Relaxed structures: amorphous Ge31S54Se15

A learned potential made each cell by melting and quenching, and DFT then relaxed it at 0 K.

A cell of the glass, with its volume free (Ge31S54Se15), relaxed in r2SCAN+rVV10:
100
Lattice="14.2397 0 0 0 14.2397 0 0 0 14.2397" pbc="T T T"
S 11.296 13.943 0.132
S 10.602 5.524 0.326
Ge 5.029 12.012 0.441
S 7.058 13.019 0.424
Se 13.577 7.377 0.697
Ge 1.417 8.482 0.747
Se 1.071 10.934 0.854
S 0.812 0.408 1.014
S 5.175 9.859 0.969
S 6.69 0.653 1.097
Se 8.962 10.566 1.243
S 9.597 2.473 1.593
S 6.989 5.15 1.608
Ge 9.161 4.652 1.809
S 9.675 8.561 1.827
S 3.974 13.318 1.92
S 0.833 4.252 2.224
S 2.386 7.504 2.447
Ge 0.419 6.388 2.561
Ge 2.543 11.865 2.738
Ge 0.85 0.685 3.216
Ge 5.399 10.03 3.184
S 11.774 0.379 3.679
Ge 10.211 2.006 3.699
S 2.73 1.751 3.756
S 6.762 11.613 3.939
Ge 2.14 3.89 4.02
S 9.443 5.138 3.987
S 3.888 5.222 4.008
S 1.054 12.828 4.032
S 3.346 10.322 4.073
Se 6.426 8.155 4.156
S 13.389 6.99 4.291
S 13.357 1.531 4.365
S 11.061 3.955 4.449
S 6.798 1.97 4.836
Se 8.651 0.72 4.965
Ge 7.13 10.031 5.528
Ge 5.42 4.772 5.744
S 0.808 4.014 5.821
Ge 0.266 6.148 6.033
S 9.27 10.164 6.081
S 12.98 12.528 6.226
S 4.592 13.776 6.166
S 1.941 7.586 6.315
Ge 5.563 1.486 6.659
S 4.085 3.104 6.733
Se 1.324 1.173 7.11
Se 5.543 10.322 7.208
S 2.261 11.583 7.386
Ge 13.466 0.097 7.485
S 11.911 1.719 7.563
S 12.908 6.074 7.599
Ge 2.896 13.714 7.615
Ge 0.064 11.607 7.798
Se 5.147 6.409 7.953
S 10.215 0.774 8.151
Ge 2.893 6.955 8.235
S 13.726 9.512 8.219
Ge 8.93 10.251 8.309
S 6.749 1.434 8.567
Se 7.612 12.158 8.882
S 1.957 5.1 9.04
S 8.254 8.258 8.953
Ge 5.967 8.677 9.034
S 10.846 10.899 9.298
Ge 14.09 5.639 9.446
Se 13.74 13.129 9.493
S 2.871 8.693 9.684
S 3.642 13.807 9.74
Ge 0.704 9.063 10.039
Ge 5.131 1.194 10.102
Ge 9.553 12.476 10.212
Se 10.3 0.483 10.381
S 4.263 3.253 10.379
S 13.084 3.881 10.378
Se 13.756 7.315 11.067
S 0.575 10.849 11.432
S 6.249 0.238 11.806
S 1.233 1.366 11.788
Ge 0.137 3.284 12.113
S 13.976 0.018 12.165
S 8.763 11.917 12.242
Ge 3.707 3.853 12.468
Se 3.986 12.078 12.532
S 7.557 3.378 12.693
S 1.677 4.781 12.709
Se 7.791 7.215 12.723
Se 11.057 8.838 12.651
Ge 2.222 10.585 12.915
S 4.729 5.787 12.972
S 2.642 8.418 13.134
Ge 6.168 1.774 13.424
Ge 10.269 10.897 13.493
Ge 6.791 5.273 13.619
S 12.826 3.007 13.739
S 12.147 12.108 13.799
S 4.115 2.36 14.047
Ge 13.202 0.851 14.087
Ge 9.688 7.516 14.102

A cell of the glass, with its volume free (Ge31S54Se15), relaxed in r2SCAN+rVV10:
100
Lattice="14.0976 0 0 0 14.0976 0 0 0 14.0976" pbc="T T T"
S 11.235 4.415 0.107
S 4.799 5.33 0.181
Ge 0.983 1.468 0.272
S 0.887 3.699 0.266
S 8.17 6.239 0.437
S 9.827 0.929 0.458
S 2.634 11.404 0.722
Se 5.095 0.283 0.757
S 8.728 9.883 1.088
Ge 11.935 0.821 1.327
Ge 13.092 4.125 1.351
Ge 9.682 5.102 1.593
Ge 12.003 7.447 1.554
S 8.175 11.8 1.645
S 12.813 9.508 1.776
Ge 3.305 13.238 1.856
S 13.74 6.131 2.075
Se 5.428 9.079 2.07
Ge 8.544 1.592 2.213
Se 12.183 12.805 2.298
Se 1.508 0.61 2.421
Ge 3.467 10.353 2.503
Se 6.596 0.317 2.636
S 12.565 2.437 2.766
S 10.343 6.803 2.895
Ge 9.923 12.422 2.96
S 8.861 3.647 3.068
Se 3.519 5.164 3.304
S 2.045 8.866 3.39
S 3.884 12.186 3.756
Se 9.438 0.366 4.117
Ge 3.515 7.382 4.22
S 5.518 8.394 4.171
S 10.187 10.568 4.171
S 0.527 4.049 4.938
Ge 2.62 4.696 5.439
S 6.517 4.072 5.708
S 11.749 5.54 5.943
Ge 9.983 11.473 6.191
S 7.776 11.833 6.304
S 5.642 0.563 6.372
Se 2.803 6.849 6.412
Se 8.655 7.231 6.401
S 11.564 13.096 6.363
S 3.164 2.899 6.672
Ge 13.416 4.322 6.779
S 12.72 10.139 6.893
Ge 5.366 2.702 7.042
Ge 7.399 5.413 7.266
S 12.747 2.258 7.378
S 10.766 9.774 7.456
Ge 7.31 13.671 7.505
Ge 10.382 6.111 7.609
S 12.894 12.048 7.569
S 8.96 1.039 7.749
Se 2.926 11.063 7.741
Se 4.705 9.597 8.24
Se 9.082 4.373 8.55
Se 0.55 5.394 8.468
S 5.716 6.297 8.461
S 5.938 2.728 9.209
S 11.398 7.338 9.222
S 6.271 12.935 9.354
Ge 12.773 2.346 9.59
S 9.833 12.214 9.648
S 3.451 0.333 9.695
Ge 9.642 0.336 9.773
Ge 2.786 12.288 9.78
Ge 12.839 5.804 9.919
Se 7.69 9.32 9.869
S 1.958 8.21 10.01
Ge 5.567 4.762 10.051
S 11.808 0.507 10.334
Ge 7.801 11.643 10.304
S 11.588 4.023 10.438
Ge 3.922 9.184 10.458
Se 0.536 12.742 10.459
S 0.642 2.623 10.613
Ge 1.626 0.673 10.924
S 3.53 4.865 10.965
S 8.183 0.999 11.286
S 7.317 5.185 11.401
S 3.838 11.188 11.419
S 9.04 8.697 11.561
S 5.305 8.011 11.757
S 13.802 6.097 11.889
Ge 0.934 7.944 11.964
S 14.045 9.896 12.297
Ge 9.213 2.616 12.539
Ge 3.943 6.419 12.544
S 7.539 11.896 12.5
S 2.593 0.87 12.958
Ge 9.089 10.409 13.031
S 11.109 11.414 12.995
S 13.117 0.783 13.541
Ge 6.814 4.785 13.536
S 11.277 7.699 13.528
S 2.267 7.38 13.654
Ge 12.303 9.67 13.682
S 7.226 2.655 13.896

A cell of the glass, with its volume free (Ge31S54Se15), relaxed in r2SCAN+rVV10:
100
Lattice="14.2879 0 0 0 14.2879 0 0 0 14.2879" pbc="T T T"
Ge 10.676 7.101 0.112
Ge 4.829 11.885 0.059
Se 2.625 11.016 0.253
Ge 1.574 13.125 0.339
S 6.139 6.345 0.619
Se 10.674 11.092 0.643
S 6.39 10.423 0.794
S 6.442 2.691 0.95
S 13.955 9.896 1.033
S 4.962 13.843 1.102
Ge 9.071 12.719 1.339
Ge 12.788 11.745 1.469
S 13.76 5.415 1.815
S 2.215 7.819 1.836
Se 9.873 1.767 1.998
S 2.81 4.181 2.066
S 10.754 7.588 2.29
S 1.866 14.036 2.41
Se 7.318 11.501 2.456
Ge 1.496 5.891 2.641
Ge 7.671 2.367 2.775
Ge 0.699 9.142 2.831
S 10.04 14.071 2.871
Ge 12.518 6.578 3.232
Se 7.991 4.606 3.525
Se 12.874 12.383 3.727
Ge 0.942 12.553 3.817
S 6.645 0.67 3.863
S 5.442 7.176 3.944
S 1.989 10.578 3.924
Ge 2.776 3.909 4.286
S 13.675 8.159 4.358
S 12.041 4.814 4.572
Ge 6.119 5.243 4.833
S 1.704 5.769 4.869
S 1.638 2.139 5.044
S 4.791 3.471 5.089
S 9.499 7.068 5.248
S 9.187 2.058 5.509
Ge 7.559 0.634 5.902
S 1.359 13.346 5.896
Ge 5.803 8.004 5.991
S 7.292 9.69 6.118
S 10.801 10.204 6.241
Ge 10.97 5.74 6.276
S 12.392 1.773 6.429
S 8.554 12.982 6.42
S 3.831 8.896 6.48
Ge 9.203 8.71 6.698
Se 6.483 6.022 7.07
Se 0.582 11.684 7.077
S 4.836 12.139 7.093
Se 1.81 2.841 7.159
Ge 10.407 2.318 7.329
S 12.54 6.928 7.319
S 5.962 1.218 7.376
S 12.891 12.615 7.611
S 9.928 4.462 7.796
Ge 13.914 2.26 7.992
Ge 4.421 10.24 8.166
Ge 11.547 10.942 8.191
Ge 8.897 13.451 8.562
Ge 5.467 13.686 8.591
S 9.243 8.053 8.819
S 0.445 0.523 9.147
S 9.593 1.248 9.107
Ge 11.43 7.678 9.082
S 12.823 3.706 9.295
S 5.992 9.219 9.396
Se 3.786 6.291 9.6
S 12.581 9.534 9.592
S 10.107 11.882 9.594
S 2.766 10.089 9.68
S 3.58 14.158 9.688
S 7.143 13.075 9.899
Se 12.968 14.068 10.206
Ge 4.147 8.499 10.461
S 1.803 3.347 10.58
S 11.197 6.191 10.717
S 0.58 7.017 10.819
Ge 13.902 3.144 11.15
Ge 2.202 5.479 11.161
Se 6.752 5.841 11.535
Ge 13.06 6.343 11.935
Ge 4.097 14.046 11.87
Se 13.107 1.199 12.144
Se 5.594 1.556 12.15
S 5.109 12.09 12.143
S 4.307 8.565 12.667
S 13.493 4.424 12.929
S 2.167 0.237 12.951
Ge 4.979 6.441 13.01
S 3.132 5.208 13.192
Ge 7.934 6.337 13.537
S 12.638 7.757 13.568
S 8.983 8.315 13.602
Se 8.405 13.806 13.633
S 9.735 5.078 14.042
Ge 6.436 0.727 14.187
S 13.65 13.123 14.23

A cell of the glass, with its volume free (Ge31S54Se15), relaxed in r2SCAN+rVV10:
100
Lattice="13.9112 0 0 0 13.9112 0 0 0 13.9112" pbc="T T T"
S 0.442 11.509 0.005
S 6.719 4.642 0.171
S 1.565 4.083 0.538
S 2.83 9.077 0.485
S 9.917 2.702 0.601
Ge 2.563 11.291 0.715
Ge 11.162 4.493 0.786
Se 10.134 6.654 0.809
S 13.01 1.096 1
S 7.374 12.413 1.068
Ge 1.127 2.018 1.221
S 0.014 7.349 1.322
S 4.983 0.971 1.614
Ge 0.406 5.275 2.034
S 12.437 4.178 2.63
S 8.772 9.35 2.707
S 10.365 12.741 2.723
Ge 8.464 11.562 2.809
Se 2.851 11.829 3.016
Ge 3.535 0.173 3.142
S 5.411 8.376 3.125
S 4.995 3.985 3.328
Ge 5.854 1.928 3.435
S 8.095 2.039 3.426
Se 1.794 1.763 3.471
S 8.04 5.712 3.778
Se 1.686 5.415 4.056
Ge 7.124 9.351 4.209
S 13.054 10.305 4.194
S 1.883 7.616 4.288
S 11.074 7.413 4.356
Ge 11.635 12.054 4.44
S 6.947 11.559 4.481
S 12.65 0.084 4.829
Ge 4.049 7.907 4.803
Ge 6.204 4.959 4.878
Se 4.846 0.565 5.097
Ge 9.165 6.818 5.322
Ge 11.57 9.279 5.51
Ge 8.425 2.384 5.608
S 10.44 3.483 5.873
S 10.272 11.054 5.894
S 4.823 6.219 6.079
S 4.059 9.746 6.058
S 8.656 0.254 6.216
Se 7.833 8.457 6.332
S 1.55 12.279 6.35
S 6.815 3.573 6.572
S 2.213 2.943 6.7
Ge 0.002 13.838 6.683
Se 9.822 5.202 7.118
S 0.395 2.137 7.194
S 0.141 5.61 7.27
Se 2.684 9.025 7.716
Ge 12.044 6.335 7.813
Se 11.717 8.646 7.789
S 3.706 2.571 8.054
S 7.663 11.597 8.092
Ge 2.191 11.28 8.302
S 12.434 13.399 8.286
Ge 8.157 13.782 8.365
Se 4.198 12.422 8.922
S 6.527 1.153 9.176
S 4.118 6.028 9.21
Ge 0.322 5.688 9.568
S 1.737 0.682 9.693
Se 7.822 8.321 9.772
S 9.703 0.334 9.88
Ge 3.507 3.965 9.855
S 11.994 5.749 9.939
Ge 8.272 10.657 10.004
S 0.743 11.113 9.987
Ge 13.893 13.21 9.969
S 10.49 10.747 10.276
Se 1.138 7.745 10.385
S 3.219 13.517 10.575
Ge 8.077 1.63 10.732
Se 1.246 3.867 10.654
S 4.175 9.315 10.845
Se 8.855 3.841 10.977
Ge 3.385 7.224 10.975
S 4.826 3.173 11.397
S 9.014 7.588 11.512
S 7.156 11.772 11.58
S 12.674 13.737 11.745
Ge 5.88 5.316 11.911
Ge 10.453 9.259 11.921
S 12.551 8.667 12.331
S 7.43 1.204 12.8
S 12.474 4.906 12.929
S 3.861 6.295 12.891
Ge 4.49 9.694 13.027
Ge 8.174 3.297 13.217
S 4.237 11.924 13.296
Ge 7.782 10.796 13.509
Ge 0.17 13.663 13.481
S 2.172 0.769 13.574
Ge 12.285 6.983 13.749
Se 6.542 8.808 13.796
S 9.956 10.389 13.768

A cell of the glass, with its volume free (Ge31S54Se15), relaxed in r2SCAN+rVV10:
100
Lattice="14.1588 0 0 0 14.1588 0 0 0 14.1588" pbc="T T T"
S 6.724 10.937 0.061
S 12.883 12.991 0.248
Ge 10.779 12.161 0.28
S 7.656 5.845 0.588
Ge 2.491 9.166 0.581
Se 11.553 6.788 0.663
Ge 11.683 0.714 0.801
S 9.183 2.626 0.871
Ge 4.662 11.289 0.88
S 0.363 8.646 1.121
Ge 6.142 7.641 1.246
Se 10.142 10.231 1.382
S 9.856 13.745 1.499
Ge 0.702 1.893 2.027
S 4.954 13.204 2.029
S 4.35 6.241 2.083
S 4.013 9.587 2.197
S 12.664 1.884 2.455
Se 1.859 3.937 2.544
Se 10.054 3.758 2.591
Ge 8.4 5.448 2.583
Ge 11.394 7.156 2.994
S 1.582 0.11 3.056
Ge 0.164 9.043 3.283
S 0.771 11.199 3.501
S 12.682 5.418 3.623
S 9.311 7.19 3.744
S 12.191 9.045 3.898
S 7.728 11.087 3.866
Ge 5.962 12.477 3.871
S 6.977 4.51 4.049
Ge 5.28 5.941 4.017
Se 1.498 7.692 4.671
S 6.524 0.252 4.825
S 10.186 0.549 4.79
S 5.885 7.965 4.832
Ge 2.319 3.94 4.885
S 4.464 11.291 5.046
Ge 1.353 0.699 5.188
Ge 13.865 6.267 5.315
S 3.861 5.328 5.627
Ge 0.458 11.569 5.625
S 3.027 2.025 5.775
Se 13.536 1.824 5.877
Ge 8.377 0.001 6.031
Ge 7.631 10.772 6.09
Ge 11.835 0.242 6.242
S 12.383 12.146 6.173
S 0.699 4.568 6.334
Se 10.787 3.896 6.482
S 1.794 13.091 6.473
S 12.492 7.196 6.817
S 5.518 11.19 6.799
Ge 6.709 7.574 6.853
S 8.552 8.909 6.888
S 0.349 9.933 7.112
S 8.847 12.306 7.183
S 7.864 1.686 7.396
S 7.016 5.414 7.4
Ge 9.887 2.342 8.016
Ge 11.69 5.494 8.007
S 11.195 0.527 8.349
Ge 13.214 11.387 8.266
S 5.428 8.082 8.627
S 10.03 6.642 8.944
Ge 5.901 5.988 9.266
S 11.466 10.574 9.298
S 13.323 4.863 9.382
S 0.3 12.796 9.386
S 3.831 5.177 9.605
S 9.724 2.96 10.131
S 5.748 2.228 10.307
Ge 9.357 5.159 10.438
Se 2.081 2.061 10.641
Se 7.033 10.52 10.622
S 8.852 9.288 10.888
Ge 4.001 3.435 10.988
Se 7.183 5.626 11.24
Ge 12.558 4.251 11.395
Ge 11.89 11.165 11.43
Se 13.687 12.741 11.522
S 12.786 2.005 11.558
Se 4.573 13.082 11.709
Ge 5.796 0.929 12.104
S 10.76 5.31 12.191
Ge 6.686 12.165 12.334
S 10.107 12.171 12.287
Ge 0.617 2.603 12.43
S 12.411 9.313 12.544
S 7.779 14.146 12.473
S 8.795 8.135 12.584
S 0.132 4.748 12.779
Se 4.28 4.13 13.224
S 5.076 7.865 13.237
S 3.109 7.402 13.505
Se 2.77 11.256 13.617
S 10.691 2.355 13.715
Ge 10.639 8.727 13.801
S 1.34 1.31 14.112
Se 5.092 2.074 14.065

A cell of the glass, with its volume free (Ge31S54Se15), relaxed in r2SCAN+rVV10:
100
Lattice="14.2731 0 0 0 14.2731 0 0 0 14.2731" pbc="T T T"
Ge 4.624 1.093 0.136
S 2.414 1.482 0.072
S 14.083 6.085 0.225
Se 5.999 6.163 0.182
Ge 4.101 12.064 0.222
S 8.469 8.607 0.324
Se 4.418 4.407 0.464
S 10.876 11.298 0.851
Ge 1.29 7.524 1.044
Se 5.97 10.893 1.168
S 11.201 2.262 1.328
Ge 4.311 7.68 1.314
Ge 8.1 5.386 1.431
S 0.439 9.499 1.669
Se 9.642 12.926 1.671
S 7.714 3.246 1.828
Ge 9.981 9.479 1.8
S 13.952 14.001 1.793
Se 0.456 3.488 1.859
S 2.799 12.647 1.938
Ge 1.272 1.293 2.026
S 5.542 1.009 2.144
S 11.405 7.791 2.202
S 4.995 9.452 2.485
Ge 12.225 0.823 2.725
Se 2.752 6.538 2.696
Ge 13.137 8.86 3.136
Ge 3.97 14.095 3.146
S 11.956 5.052 3.548
S 8.158 6.121 3.528
S 8.785 9.912 3.622
Se 10.595 13.64 3.682
Ge 13.666 3.659 3.945
S 2.397 1.14 3.961
Ge 7.601 3.95 3.952
S 12.351 10.741 4.008
S 5.482 3.779 4.642
S 5.263 13.126 4.633
S 12.952 1.706 4.686
S 14.149 7.605 4.687
S 9.17 2.762 4.979
Ge 10.541 9.893 5.036
S 1.133 4.362 5.19
Ge 12.332 6.412 5.281
S 1.715 12.004 5.581
Se 10.633 7.795 6.159
Ge 3.833 12.433 6.17
S 9.763 11.257 6.613
S 5.057 10.644 6.673
Ge 5.825 3.874 6.858
S 12.375 4.982 7.027
Ge 8.58 3.112 7.109
Ge 0.278 4.619 7.227
S 7.645 5.161 7.213
S 13.195 10.422 7.314
S 12.042 13.969 7.267
S 6.709 1.968 7.62
S 3.934 4.805 7.584
Ge 0.881 11.402 7.583
S 3.947 14.155 7.58
Ge 11.553 11.863 7.852
Se 1.102 6.659 8.102
S 10.312 2.918 8.447
S 1.94 9.62 8.383
Ge 4.089 10.111 8.567
Se 0.77 2.79 8.656
Ge 10.869 0.777 8.871
S 4.827 8.091 9.12
S 0.786 12.952 9.178
S 8.937 13.966 9.162
Ge 2.919 3.659 9.254
Ge 2.95 13.359 9.388
S 7.614 10.215 9.696
S 4.297 2.012 9.919
S 11.363 11.387 10.006
S 4.361 11.719 10.145
Ge 0.788 6.213 10.404
S 12.199 1.078 10.563
Ge 6.381 8.614 10.643
Ge 9.672 12.636 10.814
S 2.982 0.774 10.881
S 7.469 6.648 10.917
S 13.078 5.398 11.146
S 9.363 7.396 11.084
Se 2.666 5.001 11.205
S 7.933 11.366 11.405
S 0.63 8.185 11.499
Ge 3.367 9.737 11.767
Ge 10.47 1.736 12.092
S 5.576 9.375 12.548
Ge 13.329 7.072 12.616
Se 10.094 13.612 12.852
S 11.749 8.588 12.969
Se 5.438 2.94 13.17
Ge 9.844 7.44 13.265
S 2.487 11.282 13.263
S 5.304 13.56 13.317
Se 12.339 2.304 13.711
S 2.951 7.881 13.819
Se 9.895 5.245 14.166
